Relaxed surfaces of Ag2ZnSnTe4 (I-4)

Miller indices refer to the conventional cell with roughly a = 6.5 Å, c = 12.4 Å. A slab's termination, or an adsorbate's site, needn't be the most stable one. Unless it was free, the lattice is the bulk crystal's, which may come from another functional.

A (101) slab (6 Ag, 3 Sn, 12 Te and 3 Zn atoms), relaxed in r2SCAN with the first 12 atoms held:
24
Lattice="6.4286 0 0 -3.2143 7.0126 0 0 0 30.8055" pbc="T T F"
Zn 0 1.296 11.485
Te 1.661 6.274 12.179
Ag 3.214 4.066 12.914
Te 1.549 1.91 13.549
Ag 0 6.836 14.342
Te -1.661 4.747 15.138
Sn 0 2.593 15.77
Te 4.879 0.387 16.502
Zn 3.214 5.362 17.199
Te 1.661 3.327 17.892
Ag 3.214 1.119 18.627
Te -1.665 5.976 19.262
Te 1.041 4.788 7.549
Ag 3.09 6.268 8.252
Ag 2.873 3.375 8.971
Te 1.657 0.792 9.43
Sn 0.029 5.56 10.036
Te 4.88 3.366 10.78
Ag 0.162 4.059 20.19
Te 4.895 1.871 20.695
Sn 3.232 6.671 21.524
Zn 2.841 2.282 22.208
Te 1.658 4.577 22.431
Te 1.675 0.431 23.532

A (101) slab (12 Ag, 6 Sn, 24 Te and 6 Zn atoms), relaxed in r2SCAN with the first 26 atoms held:
48
Lattice="7.7142 0 0 -2.3569 11.6879 0 0 0 31.5405" pbc="T T F"
Zn 3.857 5.304 11.485
Zn -1.178 11.148 11.485
Te -0.025 1.72 12.179
Te 2.654 7.564 12.179
Ag 5.036 1.228 12.914
Ag 0 7.072 12.914
Te 3.769 3.64 13.549
Te -1.266 9.484 13.549
Ag 1.178 2.996 14.342
Ag 3.857 8.84 14.342
Te -0.028 5.376 15.138
Te 2.651 11.22 15.138
Sn 5.036 4.764 15.77
Sn 0 10.608 15.77
Te 0.997 1.247 16.502
Te 3.676 7.091 16.502
Zn 6.214 0.688 17.199
Zn 1.178 6.532 17.199
Te 5.011 2.947 17.892
Te -0.025 8.791 17.892
Ag 2.357 2.456 18.627
Ag 5.036 8.3 18.627
Te 1.091 4.868 19.262
Te 3.769 10.712 19.262
Ag 6.214 4.223 20.055
Ag 1.178 10.067 20.055
Te 1.656 8.4 7.631
Te 6.527 2.905 7.7
Ag 6.957 0.427 8.42
Ag -0.472 7.666 9.049
Ag 4.384 2.03 9.192
Te 2.702 4.243 9.375
Te 5.373 9.832 9.492
Sn 0.109 3.57 10.05
Sn 2.648 9.276 9.956
Te 1.344 11.644 10.819
Te 6.373 5.84 10.855
Te 2.396 0.774 20.823
Te 4.853 6.572 20.797
Sn 7.381 0.423 21.382
Sn 2.205 5.959 21.542
Zn 5.911 8.368 22.221
Zn 3.581 2.507 22.32
Te 6.152 2.68 22.414
Ag 2.738 10.029 22.361
Te 0.787 8.195 22.474
Te 5.088 10.37 23.598
Te 2.308 4.26 23.664

A (103) slab (6 Ag, 3 Sn, 12 Te and 3 Zn atoms), relaxed in r2SCAN with the first 10 atoms held:
24
Lattice="6.4286 0 0 -3.2143 11.4817 0 0 0 24.3447" pbc="T T F"
Sn 0 8.782 10.166
Te -1.661 10.965 10.69
Ag 3.214 1.692 11.038
Te 1.549 3.896 11.388
Ag 3.214 6.083 11.91
Te 1.661 8.363 12.371
Zn 3.214 10.474 12.783
Te 4.879 1.106 13.192
Sn 0 3.383 13.655
Te 4.767 5.566 14.179
Te 2.119 4.232 7.578
Te 1.083 9.026 7.63
Ag 2.631 6.847 8.26
Te 4.28 2.672 8.598
Ag 3.106 10.117 8.846
Zn -0.055 4.242 9.238
Te -1.498 6.485 9.753
Ag 0.12 7.746 14.69
Ag 2.707 0.79 14.871
Te -1.823 9.825 14.936
Zn 2.761 5.172 15.732
Te 1.442 2.953 16.001
Sn 1.953 9.731 16.099
Te 1.583 7.083 16.99

A (110) slab (6 Ag, 3 Sn, 12 Te and 3 Zn atoms), relaxed in r2SCAN with the first 8 atoms held:
24
Lattice="7.7142 0 0 -2.3569 7.3453 0 0 0 25.8463" pbc="T T F"
Ag 3.857 0 11.748
Zn -1.178 3.673 11.748
Te -1.091 6.323 11.746
Te 4.038 2.779 11.751
Te 0.028 2.796 13.942
Ag 0 0 14.021
Sn 2.679 3.673 14.021
Te 2.703 6.464 14.101
Te 3.835 2.664 6.767
Te -1.07 6.495 7.256
Zn 3.556 0.417 7.842
Ag 5.965 3.851 7.92
Ag 2.925 3.465 9.203
Te 2.695 6.342 9.446
Sn 7.655 0.004 9.485
Te 0.129 2.795 9.631
Te 3.929 2.578 16.271
Te -1.046 6.194 16.269
Zn 1.384 7.247 16.276
Ag -1.004 3.275 16.511
Sn 7.281 0.531 17.609
Ag 2.256 4.001 17.918
Te 2.621 6.654 18.551
Te 0.084 2.798 19.038
